Relaxed crystal structures

Ag3Sc(PO4)2 (C2/m), relaxed in r2SCAN+rVV10:
{"group": "C2/m", "cell": {"a": 8.781, "b": 5.468, "c": 7.274, "beta": 96.51}, "sites": [["Ag", "2a", 0, 0, 0], ["Ag", "4i", 0.355, 0, 0.8326], ["Sc", "2c", 0, 0, 0.5], ["P", "4i", 0.3323, 0, 0.2877], ["O", "4i", 0.2237, 0, 0.4363], ["O", "4i", 0.2417, 0, 0.0936], ["O", "8j", 0.0618, 0.2726, 0.697]]}

K3ScV2O8 (P-3m1), relaxed in r2SCAN+rVV10:
{"group": "P-3m1", "cell": {"a": 5.722, "c": 7.349}, "sites": [["K", "1a", 0, 0, 0], ["K", "2d", "1/3", "2/3", 0.3226], ["Sc", "1b", 0, 0, 0.5], ["V", "2d", "1/3", "2/3", 0.7546], ["O", "2d", "1/3", "2/3", 0.9784], ["O", "6i", 0.17, 0.83, 0.6704]]}

NaScTiO4 (Pmc21), relaxed in r2SCAN+rVV10:
{"group": "Pmc2_1", "cell": {"a": 3.033, "b": 10.854, "c": 9.231}, "sites": [["Na", "2a", 0, 0.0998, 0], ["Na", "2b", 0.5, 0.4023, 0.4884], ["Sc", "2a", 0, 0.1427, 0.672], ["Sc", "2a", 0, 0.3514, 0.1706], ["Ti", "2b", 0.5, 0.139, 0.3294], ["Ti", "2b", 0.5, 0.3647, 0.8102], ["O", "2a", 0, 0.032, 0.2775], ["O", "2a", 0, 0.2555, 0.3743], ["O", "2a", 0, 0.3358, 0.6722], ["O", "2a", 0, 0.3991, 0.9471], ["O", "2b", 0.5, 0.0871, 0.5327], ["O", "2b", 0.5, 0.1897, 0.8209], ["O", "2b", 0.5, 0.2207, 0.1428], ["O", "2b", 0.5, 0.4664, 0.2372]]}

NaScHfO4 (Pmc21), relaxed in r2SCAN+rVV10:
{"group": "Pmc2_1", "cell": {"a": 3.159, "b": 11.16, "c": 9.448}, "sites": [["Na", "2a", 0, 0.1052, 0], ["Na", "2b", 0.5, 0.3977, 0.4892], ["Sc", "2a", 0, 0.1376, 0.675], ["Sc", "2a", 0, 0.3573, 0.1683], ["Hf", "2b", 0.5, 0.1427, 0.3261], ["Hf", "2b", 0.5, 0.3623, 0.8139], ["O", "2a", 0, 0.0341, 0.2664], ["O", "2a", 0, 0.2637, 0.3673], ["O", "2a", 0, 0.3276, 0.6718], ["O", "2a", 0, 0.4052, 0.9515], ["O", "2b", 0.5, 0.0917, 0.5365], ["O", "2b", 0.5, 0.1782, 0.8185], ["O", "2b", 0.5, 0.2328, 0.1329], ["O", "2b", 0.5, 0.4671, 0.2297]]}

RbK2ScV2O8 (P-3m1), relaxed in r2SCAN+rVV10:
{"group": "P-3m1", "cell": {"a": 5.746, "c": 7.465}, "sites": [["Rb", "1a", 0, 0, 0], ["K", "2d", "1/3", "2/3", 0.3147], ["Sc", "1b", 0, 0, 0.5], ["V", "2d", "1/3", "2/3", 0.7476], ["O", "2d", "1/3", "2/3", 0.9685], ["O", "6i", 0.1706, 0.8294, 0.6656]]}

Rb3ScV2O8 (P-3m1), relaxed in r2SCAN+rVV10:
{"group": "P-3m1", "cell": {"a": 5.816, "c": 7.717}, "sites": [["Rb", "1a", 0, 0, 0], ["Rb", "2d", "1/3", "2/3", 0.2979], ["Sc", "1b", 0, 0, 0.5], ["V", "2d", "1/3", "2/3", 0.7334], ["O", "2d", "1/3", "2/3", 0.9471], ["O", "6i", 0.1709, 0.8291, 0.6586]]}

SrCa2Sc6O12 (P-3), relaxed in r2SCAN+rVV10:
{"group": "P-3", "cell": {"a": 9.599, "c": 3.156}, "sites": [["Sr", "1a", 0, 0, 0], ["Ca", "2d", "1/3", "2/3", 0.2485], ["Sc", "6g", 0.0015, 0.3499, 0.2548], ["O", "6g", 0.108, 0.8103, 0.2472], ["O", "6g", 0.1278, 0.5249, 0.7499]]}

SrSc2O4 (Cmcm), relaxed in r2SCAN+rVV10:
{"group": "Cmcm", "cell": {"a": 3.169, "b": 10.416, "c": 10.567}, "sites": [["Sr", "4c", 0, 0.1119, 0.25], ["Sc", "8f", 0, 0.365, 0.0705], ["O", "4a", 0, 0, 0], ["O", "4c", 0, 0.4355, 0.25], ["O", "8f", 0, 0.2631, 0.6048]]}

CsK2Sc(PO4)2 (P-3m1), relaxed in r2SCAN+rVV10:
{"group": "P-3m1", "cell": {"a": 5.491, "c": 7.761}, "sites": [["Cs", "1a", 0, 0, 0], ["K", "2d", "1/3", "2/3", 0.2607], ["Sc", "1b", 0, 0, 0.5], ["P", "2d", "1/3", "2/3", 0.7228], ["O", "2d", "1/3", "2/3", 0.9174], ["O", "6i", 0.1806, 0.8194, 0.6531]]}

K3Sc(PO4)2 (P-3m1), relaxed in r2SCAN+rVV10:
{"group": "P-3m1", "cell": {"a": 5.475, "c": 7.367}, "sites": [["K", "1a", 0, 0, 0], ["K", "2d", "1/3", "2/3", 0.2867], ["Sc", "1b", 0, 0, 0.5], ["P", "2d", "1/3", "2/3", 0.7392], ["O", "2d", "1/3", "2/3", 0.9427], ["O", "6i", 0.1804, 0.8196, 0.663]]}
